Relaxed crystal structures

Ti3O5 (C2/m), relaxed in r2SCAN+U:
{"group": "C2/m", "cell": {"a": 9.899, "b": 3.806, "c": 9.554, "beta": 91.98}, "sites": [["Ti", "4i", 0.0603, 0, 0.3622], ["Ti", "4i", 0.1325, 0, 0.0433], ["Ti", "4i", 0.2164, 0, 0.7341], ["O", "4i", 0.044, 0, 0.8445], ["O", "4i", 0.1271, 0, 0.5645], ["O", "4i", 0.2432, 0, 0.242], ["O", "4i", 0.3198, 0, 0.9396], ["O", "4i", 0.3998, 0, 0.6565]]}

CrTi17O36 (Cm), relaxed in r2SCAN+U:
{"group": "Cm", "cell": {"a": 10.293, "b": 11.388, "c": 11.311, "beta": 111.49}, "sites": [["Cr", "2a", 0.0075, 0, 0.0031], ["Ti", "2a", 0.0004, 0, 0.3319], ["Ti", "2a", 0.0001, 0, 0.6689], ["Ti", "4b", -0.0033, 0.3334, -0.0002], ["Ti", "4b", 0.0002, 0.3344, 0.3333], ["Ti", "4b", 0, 0.3337, 0.667], ["Ti", "2a", 0.7503, 0, 0.0806], ["Ti", "2a", 0.7521, 0, 0.4176], ["Ti", "2a", 0.7508, 0, 0.7538], ["Ti", "4b", 0.7454, 0.3281, 0.0829], ["Ti", "4b", 0.7483, 0.3333, 0.4163], ["Ti", "4b", 0.7482, 0.3333, 0.749], ["O", "2a", 0.1945, 0, 0.0653], ["O", "2a", 0.2066, 0, 0.4028], ["O", "2a", 0.2063, 0, 0.7355], ["O", "4b", 0.2073, 0.3337, 0.0699], ["O", "4b", 0.2074, 0.3338, 0.4019], ["O", "4b", 0.2066, 0.3332, 0.7365], ["O", "2a", 0.7937, 0, 0.9318], ["O", "2a", 0.7953, 0, 0.2639], ["O", "2a", 0.7951, 0, 0.6001], ["O", "4b", 0.7905, 0.3354, 0.9313], ["O", "4b", 0.791, 0.3354, 0.2636], ["O", "4b", 0.7913, 0.3332, 0.5971], ["O", "2a", 0.96, 0, 0.1489], ["O", "2a", 0.9588, 0, 0.4865], ["O", "2a", 0.9597, 0, 0.8252], ["O", "4b", 0.9548, 0.336, 0.1525], ["O", "4b", 0.9563, 0.3331, 0.4855], ["O", "4b", 0.9552, 0.3343, 0.8185], ["O", "2a", 0.5443, 0, 0.0138], ["O", "2a", 0.544, 0, 0.3495], ["O", "2a", 0.5434, 0, 0.6817], ["O", "4b", 0.5404, 0.3306, 0.0145], ["O", "4b", 0.542, 0.3328, 0.3464], ["O", "4b", 0.5416, 0.3332, 0.6815]]}

CrTi23O48 (Cm), relaxed in r2SCAN+U:
{"group": "Cm", "cell": {"a": 12.204, "b": 11.228, "c": 13.094, "beta": 106.97}, "sites": [["Cr", "2a", 0.1065, 0, 0.3466], ["Ti", "2a", 0.1009, 0, 0.8528], ["Ti", "4b", 0.0994, 0.3347, 0.355], ["Ti", "4b", 0.101, 0.3336, 0.8544], ["Ti", "2a", 0.8986, 0, 0.1497], ["Ti", "2a", 0.8994, 0, 0.6454], ["Ti", "4b", 0.8985, 0.3327, 0.1453], ["Ti", "4b", 0.8992, 0.3336, 0.6462], ["Ti", "2a", 0.1955, 0, 0.1399], ["Ti", "2a", 0.1925, 0, 0.634], ["Ti", "4b", 0.1937, 0.3329, 0.1418], ["Ti", "4b", 0.1953, 0.3332, 0.642], ["Ti", "2a", 0.809, 0, 0.3581], ["Ti", "2a", 0.807, 0, 0.8611], ["Ti", "4b", 0.8045, 0.3327, 0.3591], ["Ti", "4b", 0.805, 0.3339, 0.8582], ["O", "2a", 0.1308, 0, 0.0014], ["O", "2a", 0.1369, 0, 0.4957], ["O", "4b", 0.1324, 0.3333, 0.0022], ["O", "4b", 0.1327, 0.3308, 0.5018], ["O", "2a", 0.867, 0, 0.4985], ["O", "2a", 0.8694, 0, 1.0007], ["O", "4b", 0.866, 0.3319, 0.4984], ["O", "4b", 0.8669, 0.3325, 0.9983], ["O", "2a", 0.2644, 0, 0.3285], ["O", "2a", 0.2641, 0, 0.8284], ["O", "4b", 0.2617, 0.3329, 0.327], ["O", "4b", 0.264, 0.3335, 0.8266], ["O", "2a", 0.7365, 0, 0.1747], ["O", "2a", 0.7359, 0, 0.6726], ["O", "4b", 0.7352, 0.3335, 0.1733], ["O", "4b", 0.736, 0.3339, 0.6731], ["O", "2a", 0.0612, 0, 0.191], ["O", "2a", 0.0588, 0, 0.6845], ["O", "4b", 0.0576, 0.3328, 0.1858], ["O", "4b", 0.0587, 0.3339, 0.6861], ["O", "2a", 0.9418, 0, 0.3149], ["O", "2a", 0.9417, 0, 0.8143], ["O", "4b", 0.94, 0.3344, 0.3143], ["O", "4b", 0.9416, 0.3339, 0.8145], ["O", "2a", 0.3601, 0, 0.1463], ["O", "2a", 0.3613, 0, 0.6461], ["O", "4b", 0.3605, 0.3334, 0.1478], ["O", "4b", 0.3614, 0.3332, 0.6478], ["O", "2a", 0.6367, 0, 0.3531], ["O", "2a", 0.64, 0, 0.8544], ["O", "4b", 0.6347, 0.3363, 0.3504], ["O", "4b", 0.6386, 0.3331, 0.853]]}

RhTi23O48 (Cm), relaxed in r2SCAN+U:
{"group": "Cm", "cell": {"a": 12.224, "b": 11.266, "c": 13.1, "beta": 106.91}, "sites": [["Rh", "2a", 0.1081, 0, 0.3448], ["Ti", "2a", 0.1007, 0, 0.8514], ["Ti", "4b", 0.0981, 0.3365, 0.3548], ["Ti", "4b", 0.1013, 0.3334, 0.8544], ["Ti", "2a", 0.8956, 0, 0.1479], ["Ti", "2a", 0.8997, 0, 0.6459], ["Ti", "4b", 0.8983, 0.3325, 0.1446], ["Ti", "4b", 0.8999, 0.3334, 0.647], ["Ti", "2a", 0.1971, 0, 0.1383], ["Ti", "2a", 0.1949, 0, 0.6368], ["Ti", "4b", 0.1934, 0.3325, 0.1417], ["Ti", "4b", 0.196, 0.3333, 0.6422], ["Ti", "2a", 0.8085, 0, 0.3589], ["Ti", "2a", 0.8062, 0, 0.8602], ["Ti", "4b", 0.805, 0.3302, 0.3598], ["Ti", "4b", 0.8047, 0.3337, 0.8576], ["O", "2a", 0.1322, 0, 0.0006], ["O", "2a", 0.1419, 0, 0.4997], ["O", "4b", 0.1327, 0.3323, 0.002], ["O", "4b", 0.1331, 0.3324, 0.5022], ["O", "2a", 0.8669, 0, 0.4992], ["O", "2a", 0.8688, 0, 1.0001], ["O", "4b", 0.8658, 0.3299, 0.499], ["O", "4b", 0.8662, 0.3329, 0.9978], ["O", "2a", 0.2693, 0, 0.3311], ["O", "2a", 0.2642, 0, 0.8271], ["O", "4b", 0.2615, 0.3339, 0.3262], ["O", "4b", 0.264, 0.3336, 0.827], ["O", "2a", 0.7358, 0, 0.1722], ["O", "2a", 0.7364, 0, 0.6737], ["O", "4b", 0.7353, 0.3337, 0.1729], ["O", "4b", 0.7373, 0.3333, 0.6739], ["O", "2a", 0.0607, 0, 0.1874], ["O", "2a", 0.0588, 0, 0.6851], ["O", "4b", 0.057, 0.3344, 0.185], ["O", "4b", 0.0592, 0.3334, 0.6863], ["O", "2a", 0.9374, 0, 0.3132], ["O", "2a", 0.9419, 0, 0.8149], ["O", "4b", 0.9393, 0.3339, 0.3141], ["O", "4b", 0.9421, 0.3334, 0.8149], ["O", "2a", 0.3607, 0, 0.146], ["O", "2a", 0.3637, 0, 0.6473], ["O", "4b", 0.3602, 0.3331, 0.1471], ["O", "4b", 0.3618, 0.3335, 0.6486], ["O", "2a", 0.6361, 0, 0.3524], ["O", "2a", 0.6399, 0, 0.8544], ["O", "4b", 0.6349, 0.3301, 0.3484], ["O", "4b", 0.6388, 0.3334, 0.8525]]}

MnTi23O48 (Cm), relaxed in r2SCAN+U:
{"group": "Cm", "cell": {"a": 12.18, "b": 11.236, "c": 13.094, "beta": 106.93}, "sites": [["Mn", "2a", 0.1054, 0, 0.3461], ["Ti", "2a", 0.1012, 0, 0.8524], ["Ti", "4b", 0.0986, 0.3342, 0.3548], ["Ti", "4b", 0.1011, 0.3336, 0.8545], ["Ti", "2a", 0.8986, 0, 0.1489], ["Ti", "2a", 0.8995, 0, 0.6459], ["Ti", "4b", 0.8984, 0.333, 0.1454], ["Ti", "4b", 0.899, 0.3334, 0.6461], ["Ti", "2a", 0.1948, 0, 0.1392], ["Ti", "2a", 0.1923, 0, 0.6323], ["Ti", "4b", 0.194, 0.3329, 0.1419], ["Ti", "4b", 0.1949, 0.3334, 0.6417], ["Ti", "2a", 0.8087, 0, 0.3588], ["Ti", "2a", 0.8067, 0, 0.8607], ["Ti", "4b", 0.8028, 0.3316, 0.3596], ["Ti", "4b", 0.805, 0.334, 0.8583], ["O", "2a", 0.1298, 0, 0.0011], ["O", "2a", 0.1369, 0, 0.4941], ["O", "4b", 0.1329, 0.3337, 0.0023], ["O", "4b", 0.1321, 0.3331, 0.502], ["O", "2a", 0.8673, 0, 0.4985], ["O", "2a", 0.87, 0, 0.0007], ["O", "4b", 0.8665, 0.331, 0.4987], ["O", "4b", 0.8667, 0.3329, 0.9983], ["O", "2a", 0.2602, 0, 0.3305], ["O", "2a", 0.2641, 0, 0.8283], ["O", "4b", 0.2625, 0.3333, 0.327], ["O", "4b", 0.2642, 0.3334, 0.827], ["O", "2a", 0.7385, 0, 0.1755], ["O", "2a", 0.7362, 0, 0.6737], ["O", "4b", 0.7348, 0.3334, 0.173], ["O", "4b", 0.7356, 0.3338, 0.6722], ["O", "2a", 0.0614, 0, 0.1916], ["O", "2a", 0.0591, 0, 0.6842], ["O", "4b", 0.0575, 0.3352, 0.1855], ["O", "4b", 0.0588, 0.3339, 0.6865], ["O", "2a", 0.945, 0, 0.3164], ["O", "2a", 0.9417, 0, 0.8141], ["O", "4b", 0.9391, 0.3359, 0.3143], ["O", "4b", 0.9414, 0.334, 0.8145], ["O", "2a", 0.3592, 0, 0.1463], ["O", "2a", 0.361, 0, 0.6455], ["O", "4b", 0.3614, 0.3331, 0.1481], ["O", "4b", 0.3616, 0.3334, 0.6479], ["O", "2a", 0.6382, 0, 0.3532], ["O", "2a", 0.64, 0, 0.8545], ["O", "4b", 0.6347, 0.334, 0.3495], ["O", "4b", 0.6383, 0.3332, 0.8529]]}

Ti23RuO48 (Cm), relaxed in r2SCAN+U:
{"group": "Cm", "cell": {"a": 12.231, "b": 11.249, "c": 13.119, "beta": 106.97}, "sites": [["Ru", "2a", 0.1049, 0, 0.3455], ["Ti", "2a", 0.1005, 0, 0.8517], ["Ti", "4b", 0.0998, 0.3354, 0.3548], ["Ti", "4b", 0.101, 0.3333, 0.8544], ["Ti", "2a", 0.8963, 0, 0.1457], ["Ti", "2a", 0.8994, 0, 0.6464], ["Ti", "4b", 0.8988, 0.3328, 0.1445], ["Ti", "4b", 0.8996, 0.3336, 0.6467], ["Ti", "2a", 0.1961, 0, 0.1385], ["Ti", "2a", 0.1941, 0, 0.6375], ["Ti", "4b", 0.1938, 0.3327, 0.1415], ["Ti", "4b", 0.1954, 0.3331, 0.6419], ["Ti", "2a", 0.8072, 0, 0.3596], ["Ti", "2a", 0.8053, 0, 0.8588], ["Ti", "4b", 0.8069, 0.3317, 0.3597], ["Ti", "4b", 0.8049, 0.3337, 0.8577], ["O", "2a", 0.1329, 0, 0.0006], ["O", "2a", 0.139, 0, 0.5015], ["O", "4b", 0.133, 0.3324, 0.0019], ["O", "4b", 0.1334, 0.3321, 0.5018], ["O", "2a", 0.8663, 0, 0.4991], ["O", "2a", 0.8673, 0, -0.0011], ["O", "4b", 0.8666, 0.3302, 0.4988], ["O", "4b", 0.8665, 0.3325, 0.9978], ["O", "2a", 0.2705, 0, 0.3317], ["O", "2a", 0.2643, 0, 0.8276], ["O", "4b", 0.262, 0.3336, 0.3268], ["O", "4b", 0.2636, 0.3335, 0.8266], ["O", "2a", 0.7358, 0, 0.1724], ["O", "2a", 0.736, 0, 0.674], ["O", "4b", 0.7361, 0.3337, 0.1733], ["O", "4b", 0.7372, 0.3331, 0.6741], ["O", "2a", 0.0591, 0, 0.1846], ["O", "2a", 0.058, 0, 0.6859], ["O", "4b", 0.0575, 0.3344, 0.1851], ["O", "4b", 0.0589, 0.3331, 0.6861], ["O", "2a", 0.9384, 0, 0.3143], ["O", "2a", 0.9415, 0, 0.815], ["O", "4b", 0.9407, 0.3327, 0.3144], ["O", "4b", 0.9419, 0.3333, 0.8148], ["O", "2a", 0.3612, 0, 0.1463], ["O", "2a", 0.3634, 0, 0.6469], ["O", "4b", 0.3606, 0.3333, 0.1474], ["O", "4b", 0.3613, 0.3336, 0.6483], ["O", "2a", 0.6363, 0, 0.3526], ["O", "2a", 0.6392, 0, 0.8538], ["O", "4b", 0.6355, 0.3323, 0.3483], ["O", "4b", 0.6389, 0.3333, 0.8526]]}

CrTi23O48 (Cm), relaxed in r2SCAN:
{"group": "Cm", "cell": {"a": 12.199, "b": 11.179, "c": 13.092, "beta": 107.05}, "sites": [["Cr", "2a", 0.2002, 0, 0.1444], ["Ti", "2a", 0.0997, 0, 0.3516], ["Ti", "2a", 0.1019, 0, 0.8578], ["Ti", "4b", 0.1005, 0.3332, 0.3545], ["Ti", "4b", 0.1005, 0.3335, 0.8551], ["Ti", "2a", 0.902, 0, 0.1447], ["Ti", "2a", 0.9005, 0, 0.646], ["Ti", "4b", 0.8997, 0.3334, 0.1446], ["Ti", "4b", 0.8994, 0.3335, 0.6449], ["Ti", "2a", 0.1937, 0, 0.6401], ["Ti", "4b", 0.1948, 0.3334, 0.1418], ["Ti", "4b", 0.1945, 0.3332, 0.6416], ["Ti", "2a", 0.8058, 0, 0.3587], ["Ti", "2a", 0.8053, 0, 0.8577], ["Ti", "4b", 0.8053, 0.3335, 0.3576], ["Ti", "4b", 0.806, 0.3335, 0.8585], ["O", "2a", 0.1391, 0, 0.0086], ["O", "2a", 0.1329, 0, 0.5008], ["O", "4b", 0.1325, 0.3334, 0.0023], ["O", "4b", 0.1329, 0.3333, 0.5019], ["O", "2a", 0.8685, 0, 0.4984], ["O", "2a", 0.8662, 0, 0.9974], ["O", "4b", 0.8666, 0.335, 0.4976], ["O", "4b", 0.8693, 0.331, 0.9976], ["O", "2a", 0.263, 0, 0.3217], ["O", "2a", 0.2649, 0, 0.8282], ["O", "4b", 0.2645, 0.333, 0.3261], ["O", "4b", 0.263, 0.3332, 0.8259], ["O", "2a", 0.7343, 0, 0.1733], ["O", "2a", 0.7367, 0, 0.6741], ["O", "4b", 0.7363, 0.3367, 0.1745], ["O", "4b", 0.7359, 0.3334, 0.6737], ["O", "2a", 0.0579, 0, 0.183], ["O", "2a", 0.0595, 0, 0.6876], ["O", "4b", 0.0585, 0.3333, 0.1856], ["O", "4b", 0.0582, 0.3327, 0.6852], ["O", "2a", 0.9415, 0, 0.3138], ["O", "2a", 0.9426, 0, 0.8163], ["O", "4b", 0.942, 0.3342, 0.3148], ["O", "4b", 0.9418, 0.3331, 0.8145], ["O", "2a", 0.3605, 0, 0.143], ["O", "2a", 0.3612, 0, 0.6474], ["O", "4b", 0.3606, 0.3326, 0.1474], ["O", "4b", 0.3616, 0.3333, 0.6469], ["O", "2a", 0.6396, 0, 0.3535], ["O", "2a", 0.6379, 0, 0.853], ["O", "4b", 0.6388, 0.3335, 0.3528], ["O", "4b", 0.639, 0.334, 0.856]]}

CrTi23O48 (P1), relaxed in r2SCAN:
{"group": "P1", "cell": {"a": 6.367, "b": 7.467, "c": 19.63, "alpha": 90.05, "beta": 106.23, "gamma": 73.03}, "sites": [["Cr", "1a", 0.2147, 0.458, 0.5656], ["Ti", "1a", 0.2006, 0.4503, 0.2362], ["Ti", "1a", 0.2028, 0.4488, 0.9023], ["Ti", "1a", 0.2014, 0.9499, 0.2366], ["Ti", "1a", 0.195, 0.9604, 0.5697], ["Ti", "1a", 0.2019, 0.9489, 0.9028], ["Ti", "1a", 0.7987, 0.0505, 0.0967], ["Ti", "1a", 0.7957, 0.0501, 0.4303], ["Ti", "1a", 0.7987, 0.0498, 0.7639], ["Ti", "1a", 0.798, 0.5508, 0.0966], ["Ti", "1a", 0.7978, 0.5511, 0.4331], ["Ti", "1a", 0.8003, 0.5491, 0.7636], ["Ti", "1a", 0.389, 0.403, 0.094], ["Ti", "1a", 0.3901, 0.4023, 0.4274], ["Ti", "1a", 0.3859, 0.4026, 0.7561], ["Ti", "1a", 0.3895, 0.9022, 0.0943], ["Ti", "1a", 0.3861, 0.904, 0.428], ["Ti", "1a", 0.3905, 0.9008, 0.761], ["Ti", "1a", 0.6107, 0.0981, 0.239], ["Ti", "1a", 0.6056, 0.0993, 0.5729], ["Ti", "1a", 0.6104, 0.0978, 0.9053], ["Ti", "1a", 0.6134, 0.5972, 0.241], ["Ti", "1a", 0.6217, 0.5983, 0.5723], ["Ti", "1a", 0.6112, 0.5962, 0.9052], ["O", "1a", 0.2663, 0.4326, 0.0009], ["O", "1a", 0.2617, 0.4353, 0.3351], ["O", "1a", 0.2741, 0.43, 0.6636], ["O", "1a", 0.2667, 0.9333, 0.0012], ["O", "1a", 0.2644, 0.9339, 0.3349], ["O", "1a", 0.2665, 0.9299, 0.6672], ["O", "1a", 0.7327, 0.0681, 0.3324], ["O", "1a", 0.7309, 0.064, 0.6655], ["O", "1a", 0.734, 0.0653, 0.9987], ["O", "1a", 0.7386, 0.5665, 0.3341], ["O", "1a", 0.7319, 0.5713, 0.6657], ["O", "1a", 0.7345, 0.5676, 0.9986], ["O", "1a", 0.5289, 0.3687, 0.2185], ["O", "1a", 0.5293, 0.3705, 0.5533], ["O", "1a", 0.5294, 0.3672, 0.8851], ["O", "1a", 0.5286, 0.868, 0.2184], ["O", "1a", 0.5203, 0.8713, 0.5511], ["O", "1a", 0.5276, 0.8676, 0.8835], ["O", "1a", 0.4723, 0.1321, 0.1161], ["O", "1a", 0.468, 0.1335, 0.4488], ["O", "1a", 0.4707, 0.1321, 0.7813], ["O", "1a", 0.4721, 0.6319, 0.1154], ["O", "1a", 0.4726, 0.6322, 0.4499], ["O", "1a", 0.471, 0.6305, 0.7815], ["O", "1a", 0.117, 0.4711, 0.1239], ["O", "1a", 0.1218, 0.4682, 0.4608], ["O", "1a", 0.118, 0.4694, 0.7891], ["O", "1a", 0.1171, 0.9703, 0.1238], ["O", "1a", 0.1129, 0.9694, 0.4567], ["O", "1a", 0.1169, 0.9699, 0.7898], ["O", "1a", 0.8836, 0.0296, 0.2102], ["O", "1a", 0.8772, 0.0346, 0.543], ["O", "1a", 0.8836, 0.0293, 0.8764], ["O", "1a", 0.8832, 0.5299, 0.2104], ["O", "1a", 0.8844, 0.5354, 0.544], ["O", "1a", 0.8843, 0.5284, 0.8762], ["O", "1a", 0.7233, 0.3193, 0.098], ["O", "1a", 0.721, 0.3206, 0.4319], ["O", "1a", 0.724, 0.3184, 0.764], ["O", "1a", 0.7235, 0.8194, 0.0985], ["O", "1a", 0.7205, 0.8206, 0.4318], ["O", "1a", 0.7235, 0.8187, 0.7657], ["O", "1a", 0.2766, 0.1814, 0.2357], ["O", "1a", 0.267, 0.1872, 0.5667], ["O", "1a", 0.277, 0.18, 0.9015], ["O", "1a", 0.2783, 0.6805, 0.2363], ["O", "1a", 0.2642, 0.6812, 0.566], ["O", "1a", 0.2772, 0.6803, 0.9017]]}

CrTi23O48 (P1), relaxed in r2SCAN+U:
{"group": "P1", "cell": {"a": 6.382, "b": 7.487, "c": 19.635, "alpha": 90.05, "beta": 106.23, "gamma": 73.02}, "sites": [["Cr", "1a", 0.2145, 0.4571, 0.5653], ["Ti", "1a", 0.201, 0.4502, 0.236], ["Ti", "1a", 0.2032, 0.4487, 0.9022], ["Ti", "1a", 0.2017, 0.9498, 0.2364], ["Ti", "1a", 0.1951, 0.9594, 0.5695], ["Ti", "1a", 0.2022, 0.9489, 0.9026], ["Ti", "1a", 0.7987, 0.0505, 0.0969], ["Ti", "1a", 0.7956, 0.0503, 0.4304], ["Ti", "1a", 0.7986, 0.0499, 0.764], ["Ti", "1a", 0.798, 0.5508, 0.0967], ["Ti", "1a", 0.7978, 0.5513, 0.4333], ["Ti", "1a", 0.8002, 0.5492, 0.7639], ["Ti", "1a", 0.3894, 0.4029, 0.094], ["Ti", "1a", 0.3907, 0.4022, 0.4274], ["Ti", "1a", 0.3862, 0.4026, 0.7562], ["Ti", "1a", 0.3899, 0.9021, 0.0943], ["Ti", "1a", 0.3865, 0.9039, 0.428], ["Ti", "1a", 0.3909, 0.9008, 0.7611], ["Ti", "1a", 0.6105, 0.0981, 0.2389], ["Ti", "1a", 0.6052, 0.0995, 0.5728], ["Ti", "1a", 0.6104, 0.0979, 0.9053], ["Ti", "1a", 0.6134, 0.5972, 0.2409], ["Ti", "1a", 0.6208, 0.5984, 0.5723], ["Ti", "1a", 0.6111, 0.5962, 0.9051], ["O", "1a", 0.266, 0.4326, 0.0009], ["O", "1a", 0.2616, 0.4352, 0.335], ["O", "1a", 0.2734, 0.4302, 0.6636], ["O", "1a", 0.2664, 0.9335, 0.0011], ["O", "1a", 0.2639, 0.9341, 0.3349], ["O", "1a", 0.2663, 0.9302, 0.6672], ["O", "1a", 0.7333, 0.0679, 0.3323], ["O", "1a", 0.7313, 0.064, 0.6654], ["O", "1a", 0.7346, 0.0651, 0.9987], ["O", "1a", 0.739, 0.5664, 0.3341], ["O", "1a", 0.7322, 0.5711, 0.6657], ["O", "1a", 0.7351, 0.5676, 0.9986], ["O", "1a", 0.5283, 0.3688, 0.2183], ["O", "1a", 0.529, 0.3705, 0.553], ["O", "1a", 0.529, 0.3674, 0.8851], ["O", "1a", 0.5281, 0.8681, 0.2183], ["O", "1a", 0.5198, 0.8713, 0.551], ["O", "1a", 0.5271, 0.8678, 0.8834], ["O", "1a", 0.4731, 0.1319, 0.1161], ["O", "1a", 0.4689, 0.1332, 0.4489], ["O", "1a", 0.4716, 0.132, 0.7813], ["O", "1a", 0.4728, 0.6318, 0.1154], ["O", "1a", 0.473, 0.6322, 0.4498], ["O", "1a", 0.4719, 0.6304, 0.7816], ["O", "1a", 0.1175, 0.471, 0.1242], ["O", "1a", 0.1222, 0.4682, 0.4609], ["O", "1a", 0.1184, 0.4694, 0.7894], ["O", "1a", 0.1176, 0.9702, 0.1241], ["O", "1a", 0.1134, 0.9695, 0.4571], ["O", "1a", 0.1173, 0.9699, 0.7901], ["O", "1a", 0.8834, 0.0296, 0.2098], ["O", "1a", 0.8771, 0.0342, 0.5427], ["O", "1a", 0.8834, 0.0294, 0.8761], ["O", "1a", 0.883, 0.5299, 0.2099], ["O", "1a", 0.8838, 0.5352, 0.5435], ["O", "1a", 0.8841, 0.5284, 0.8759], ["O", "1a", 0.7226, 0.3195, 0.0978], ["O", "1a", 0.7204, 0.3207, 0.4318], ["O", "1a", 0.7232, 0.3187, 0.7639], ["O", "1a", 0.7227, 0.8196, 0.0983], ["O", "1a", 0.7197, 0.8208, 0.4316], ["O", "1a", 0.7229, 0.8189, 0.7655], ["O", "1a", 0.2777, 0.1811, 0.2357], ["O", "1a", 0.2682, 0.187, 0.5668], ["O", "1a", 0.278, 0.1798, 0.9016], ["O", "1a", 0.2793, 0.6803, 0.2364], ["O", "1a", 0.2656, 0.6806, 0.5662], ["O", "1a", 0.2782, 0.6801, 0.9017]]}

CrTi23O48 (Pmmm), relaxed in r2SCAN+U:
{"group": "Pmmm", "cell": {"a": 12.973, "b": 6.492, "c": 8.897}, "sites": [["Cr", "1a", 0, 0, 0], ["Ti", "1b", 0.5, 0, 0], ["Ti", "2k", 0.2501, 0.5, 0], ["Ti", "2q", 0, 0, 0.3313], ["Ti", "2s", 0.5, 0, 0.3332], ["Ti", "4x", 0.2493, 0.5, 0.3333], ["Ti", "2j", 0.2501, 0, 0.5], ["Ti", "1g", 0, 0.5, 0.5], ["Ti", "1h", 0.5, 0.5, 0.5], ["Ti", "4w", 0.2488, 0, 0.1671], ["Ti", "2r", 0, 0.5, 0.1653], ["Ti", "2t", 0.5, 0.5, 0.1669], ["O", "2i", 0.1478, 0, 0], ["O", "2i", 0.3462, 0, 0], ["O", "2k", 0.0978, 0.5, 0], ["O", "2k", 0.4023, 0.5, 0], ["O", "4w", 0.1523, 0, 0.3337], ["O", "4w", 0.3474, 0, 0.3327], ["O", "4x", 0.0977, 0.5, 0.333], ["O", "4x", 0.4023, 0.5, 0.3332], ["O", "4z", 0.2501, 0.3047, 0.5], ["O", "8A", 0.2496, 0.3043, 0.1665], ["O", "2n", 0, 0.1956, 0.5], ["O", "4u", 0, 0.1943, 0.1644], ["O", "2p", 0.5, 0.1951, 0.5], ["O", "4v", 0.5, 0.1951, 0.1663]]}
